Tetragonal Zr8Co2IrPt from first principles

Zr8Co2IrPt was built from Zr4CoPt (I422; itself a constructed crystal) by making a 2 + 2 superlattice of Pt and Ir (001) planes.

We optimised the atoms and lattice with plane-wave r2SCAN in VASP, keeping the symmetry. For comparison we relaxed it with PBEsol (Quantum ESPRESSO) and the machine-learned potential PET-OMat-S.

Computing times, on virtual CPUs of a shared Intel Xeon server
Method | k-points | One run
r2SCAN (VASP) | 5×5×3 | not given
r2SCAN (GPAW) | 5×5×3 | 47 min on 8 CPUs
PBEsol (Quantum ESPRESSO) | 5×5×3 | not given
PET-OMat-S | n/a | under 1 s on 1 CPU
One run is the wall time to compute the 24-atom cell from scratch, at fixed geometry with those k-points, plus any analysis of its bands, orbitals and charges, which differs between methods.

The properties listed below are for a state with no moment on Co. The density of states is a broadened average over interpolated bands, and can be 20% or more from the value at the Fermi level itself.

The crystal is tetragonal, P4212 (No. 90), with a = 6.470 Å, c = 11.105 Å. Its sites are Co 2c (0, 1/2, 0.3728), 2c (1/2, 0, 0.1225); Zr 4f (0.173, 0.173, 1/2), 4e (0.165, 0.165, 0), 8g (0.334, 0.329, 0.2492); Ir 2c (1/2, 0, 0.3755); Pt 2c (0, 1/2, 0.1254).

Formation energy (eV/atom): r2SCAN gives −0.484, PBEsol gives −0.490, PET-OMat-S gives −0.496
Volume per atom (Å³): r2SCAN gives 19.37, PBEsol gives 18.65, PET-OMat-S gives 19.52
Bulk modulus (GPa): PET-OMat-S gives 121
Density of states within 0.4 eV of E_F (states/eV per atom): r2SCAN gives 1.14, PBEsol gives 1.24

It has no band gap in r2SCAN, and the states at the Fermi level are mainly Zr d and Co d.

At 0 K, PET-OMat-S finds no imaginary vibration at the zone centre.